Relaxed structures: P3121 Se(10-10) on P63/mmc MoSe2(0001)

4 cells of Se(10-10) on 9 of MoSe2(0001), with [2-423] along [11-20]; the film is strained by −0.3% and −1.3% in the plane and +1.7% along its normal. The learned potential PET-MAD placed the film on the substrate, for up to three pairs of terminations. DFT then relaxed up to 6 Å on each side of the interface, with the rest of the substrate held and the rest of the film rigid, and the same atoms of each slab alone.

The interface (Mo36Se144), relaxed in r2SCAN+rVV10:
180
Lattice="9.9299 0 0 -4.9649 8.5995 0 0 0 60.48" pbc="T T F"
Se 1.66 0.955 6.683
Se 4.97 0.955 6.683
Se 8.28 0.955 6.683
Se 0.005 3.822 6.683
Se 3.315 3.822 6.683
Se 6.625 3.822 6.683
Se -1.65 6.688 6.683
Se 1.66 6.688 6.683
Se 4.97 6.688 6.683
Mo 0.003 1.91 8.338
Mo 3.313 1.91 8.338
Mo 6.623 1.91 8.338
Mo -1.652 4.777 8.338
Mo 1.658 4.777 8.338
Mo 4.968 4.777 8.338
Mo -3.307 7.643 8.338
Mo 0.003 7.643 8.338
Mo 3.313 7.643 8.338
Se 1.657 0.954 9.987
Se 4.967 0.954 9.987
Se 8.277 0.954 9.987
Se 0.002 3.82 9.987
Se 3.312 3.82 9.987
Se 6.622 3.82 9.987
Se -1.653 6.687 9.987
Se 1.657 6.687 9.987
Se 4.967 6.687 9.987
Se 0 1.911 13.272
Se 3.31 1.911 13.272
Se 6.62 1.911 13.272
Se -1.655 4.777 13.272
Se 1.655 4.777 13.272
Se 4.965 4.777 13.272
Se -3.31 7.644 13.272
Se 0 7.644 13.272
Se 3.31 7.644 13.272
Mo 1.655 0.956 14.931
Mo 4.965 0.956 14.931
Mo 8.275 0.956 14.931
Mo 0 3.822 14.931
Mo 3.31 3.822 14.931
Mo 6.62 3.822 14.931
Mo -1.655 6.689 14.931
Mo 1.655 6.689 14.931
Mo 4.965 6.689 14.931
Se 0 1.911 16.59
Se 3.31 1.911 16.59
Se 6.62 1.911 16.59
Se -1.655 4.777 16.59
Se 1.655 4.777 16.59
Se 4.965 4.777 16.59
Se -3.31 7.644 16.59
Se 0 7.644 16.59
Se 3.31 7.644 16.59
Se 1.655 0.956 19.835
Se 4.965 0.956 19.835
Se 8.275 0.956 19.835
Se 0 3.822 19.835
Se 3.31 3.822 19.835
Se 6.62 3.822 19.835
Se -1.655 6.689 19.835
Se 1.655 6.689 19.835
Se 4.965 6.689 19.835
Mo 0 1.911 21.494
Mo 3.31 1.911 21.494
Mo 6.62 1.911 21.494
Mo -1.655 4.777 21.494
Mo 1.655 4.777 21.494
Mo 4.965 4.777 21.494
Mo -3.31 7.644 21.494
Mo 0 7.644 21.494
Mo 3.31 7.644 21.494
Se 1.655 0.956 23.153
Se 4.965 0.956 23.153
Se 8.275 0.956 23.153
Se 0 3.822 23.153
Se 3.31 3.822 23.153
Se 6.62 3.822 23.153
Se -1.655 6.689 23.153
Se 1.655 6.689 23.153
Se 4.965 6.689 23.153
Se 0.001 1.902 26.426
Se 3.309 1.903 26.416
Se 6.623 1.906 26.417
Se -1.654 4.772 26.425
Se 1.65 4.766 26.413
Se 4.969 4.77 26.412
Se -3.298 7.643 26.418
Se -0.001 7.636 26.419
Se 3.31 7.637 26.409
Mo 1.661 0.949 28.083
Mo 8.271 0.942 28.076
Mo 4.969 0.953 28.071
Mo 0 3.816 28.081
Mo 3.307 3.815 28.068
Mo 6.622 3.813 28.078
Mo -1.653 6.682 28.084
Mo 1.658 6.675 28.069
Mo 4.972 6.688 28.062
Se -0.008 1.9 29.73
Se 3.32 1.909 29.733
Se 6.618 1.902 29.741
Se -1.656 4.766 29.741
Se 1.658 4.769 29.736
Se 4.959 4.783 29.709
Se -3.308 7.639 29.744
Se 0.011 7.645 29.726
Se 3.316 7.622 29.717
Se 7.549 0.141 32.94
Se -1.169 6.518 32.918
Se 1.299 2.242 32.962
Se 5.029 4.289 32.999
Se 4.206 0.099 33.731
Se 5.426 6.507 33.723
Se 7.939 2.289 33.835
Se 1.712 4.419 33.803
Se 2.11 0.792 34.647
Se 3.346 7.262 34.631
Se -0.397 5.125 34.67
Se 5.833 2.933 34.765
Se -0.63 1.19 36.747
Se 3.088 3.34 36.748
Se -3.119 5.501 36.758
Se 0.617 7.655 36.758
Se -0.192 3.371 37.618
Se 3.531 5.519 37.617
Se -2.669 7.675 37.632
Se 6.026 1.222 37.653
Se 3.9 1.917 38.476
Se -2.306 4.067 38.476
Se 1.417 6.217 38.476
Se -4.789 8.367 38.476
Se 7.424 0.113 40.537
Se 1.218 2.263 40.537
Se 4.942 4.413 40.537
Se -1.264 6.563 40.537
Se 4.118 0.132 41.4
Se 7.842 2.282 41.4
Se 1.636 4.431 41.4
Se 5.359 6.581 41.4
Se 2.038 0.843 42.273
Se 5.762 2.992 42.273
Se -0.444 5.142 42.273
Se 3.279 7.292 42.273
Se -0.644 1.188 44.334
Se 3.08 3.338 44.334
Se -3.126 5.488 44.334
Se 0.597 7.638 44.334
Se 5.98 1.207 45.197
Se -0.226 3.357 45.197
Se 3.497 5.506 45.197
Se -2.709 7.656 45.197
Se 3.9 1.917 46.07
Se -2.306 4.067 46.07
Se 1.417 6.217 46.07
Se -4.789 8.367 46.07
Se 7.424 0.113 48.131
Se 1.218 2.263 48.131
Se 4.942 4.413 48.131
Se -1.264 6.563 48.131
Se 4.118 0.132 48.994
Se 7.842 2.282 48.994
Se 1.636 4.431 48.994
Se 5.359 6.581 48.994
Se 2.031 0.849 49.854
Se 5.755 2.999 49.854
Se -0.451 5.149 49.854
Se 3.272 7.299 49.854
Se -0.697 1.289 52.042
Se 3.027 3.438 52.042
Se -3.179 5.588 52.042
Se 0.545 7.738 52.042
Se 5.942 1.284 52.961
Se -0.264 3.434 52.961
Se 3.459 5.583 52.961
Se -2.747 7.733 52.961
Se 3.861 2.025 53.754
Se -2.345 4.175 53.754
Se 1.379 6.325 53.754
Se -4.827 8.475 53.754

The strained slab of P3121 Se(10-10) alone (Se72), relaxed in r2SCAN+rVV10:
72
Lattice="9.9299 0 0 -4.9649 8.5995 0 0 0 34.56" pbc="T T F"
Se 7.524 0.047 6.857
Se 1.316 2.197 6.858
Se 5.041 4.346 6.857
Se -1.165 6.497 6.857
Se 4.203 0.07 7.693
Se 7.927 2.219 7.694
Se 1.72 4.369 7.693
Se 5.445 6.518 7.693
Se 2.105 0.783 8.579
Se 5.828 2.933 8.579
Se -0.379 5.083 8.579
Se 3.346 7.233 8.578
Se -0.636 1.2 10.729
Se 3.087 3.349 10.728
Se -3.119 5.499 10.729
Se 0.605 7.65 10.729
Se 6.007 1.225 11.598
Se -0.199 3.375 11.598
Se 3.525 5.525 11.598
Se -2.681 7.675 11.599
Se 3.892 1.925 12.458
Se -2.315 4.075 12.458
Se 1.409 6.224 12.458
Se -4.797 8.374 12.458
Se 7.416 0.12 14.519
Se 1.21 2.27 14.519
Se 4.933 4.42 14.519
Se -1.273 6.57 14.519
Se 4.11 0.139 15.382
Se 7.833 2.289 15.382
Se 1.627 4.439 15.382
Se 5.351 6.589 15.382
Se 2.03 0.85 16.254
Se 5.753 3 16.254
Se -0.453 5.149 16.254
Se 3.271 7.299 16.254
Se -0.652 1.196 18.315
Se 3.071 3.345 18.315
Se -3.135 5.495 18.315
Se 0.589 7.645 18.315
Se 5.972 1.214 19.178
Se -0.235 3.364 19.178
Se 3.489 5.514 19.178
Se -2.717 7.664 19.178
Se 3.892 1.925 20.051
Se -2.315 4.075 20.051
Se 1.409 6.224 20.051
Se -4.797 8.374 20.051
Se 7.416 0.12 22.112
Se 1.21 2.27 22.112
Se 4.933 4.42 22.112
Se -1.273 6.57 22.112
Se 4.11 0.139 22.975
Se 7.833 2.289 22.975
Se 1.627 4.439 22.975
Se 5.351 6.589 22.975
Se 2.023 0.856 23.835
Se 5.746 3.006 23.835
Se -0.46 5.156 23.835
Se 3.264 7.306 23.835
Se -0.705 1.296 26.024
Se 3.019 3.446 26.024
Se -3.187 5.596 26.024
Se 0.536 7.746 26.024
Se 5.933 1.291 26.943
Se -0.273 3.441 26.943
Se 3.451 5.591 26.943
Se -2.755 7.741 26.943
Se 3.853 2.032 27.735
Se -2.353 4.182 27.735
Se 1.37 6.332 27.735
Se -4.836 8.482 27.735
